Relaxed surfaces of Ti2Ta2In (I4/mmm)

Miller indices refer to the conventional cell with roughly a = 3.3 Å, c = 16.5 Å. A slab's termination, or an adsorbate's site, needn't be the most stable one. Unless it was free, the lattice is the bulk crystal's, which may come from another functional.

A (001) slab with In beyond the crystal's formula (In3Ta4Ti4), relaxed in r2SCAN:
11
Lattice="3.3276 0 0 0 3.3276 0 0 0 31.347" pbc="T T F"
In 0 0 7.526
Ti 1.664 1.664 9.22
Ta 0 0 10.795
Ta 1.664 1.664 12.358
Ti 0 0 13.903
In 1.664 1.664 15.674
Ti 0 0 17.445
Ta 1.664 1.664 18.989
Ta 0 0 20.552
Ti 1.664 1.664 22.127
In 0 0 23.821

A (001) slab with In3Ti2 beyond the crystal's formula (In4Ta2Ti4), relaxed in r2SCAN:
10
Lattice="3.3276 0 0 0 3.3276 0 0 0 29.7667" pbc="T T F"
In 0 0 7.37
Ti 1.664 1.664 9.016
In 0 0 10.821
Ti 1.664 1.664 12.555
Ta 0 0 14.085
Ta 1.664 1.664 15.682
Ti 0 0 17.211
In 1.664 1.664 18.946
Ti 0 0 20.751
In 1.664 1.664 22.397

A (001) slab with In3 beyond the crystal's formula (In4Ta2Ti2), relaxed in r2SCAN:
8
Lattice="3.3276 0 0 0 3.3276 0 0 0 26.674" pbc="T T F"
In 0 0 6.929
In 1.664 1.664 9.24
Ti 0 0 11.027
Ta 1.664 1.664 12.545
Ta 0 0 14.129
Ti 1.664 1.664 15.647
In 0 0 17.434
In 1.664 1.664 19.745

A (001) slab with Ti2 beyond the crystal's formula (In4Ta8Ti10), relaxed in r2SCAN:
22
Lattice="4.7059 0 0 0 4.7059 0 0 0 31.347" pbc="T T F"
In 2.353 2.353 7.54
Ti 0 0 7.669
Ti 2.353 0 9.208
Ti 0 2.353 9.208
Ta 0 0 10.683
Ta 2.353 2.353 10.871
Ta 2.353 0 12.357
Ta 0 2.353 12.357
Ti 0 0 13.916
Ti 2.353 2.353 13.892
In 2.353 0 15.674
In 0 2.353 15.674
Ti 0 0 17.431
Ti 2.353 2.353 17.455
Ta 2.353 0 18.99
Ta 0 2.353 18.99
Ta 2.353 2.353 20.476
Ta 0 0 20.664
Ti 2.353 0 22.139
Ti 0 2.353 22.139
Ti 0 0 23.678
In 2.353 2.353 23.807
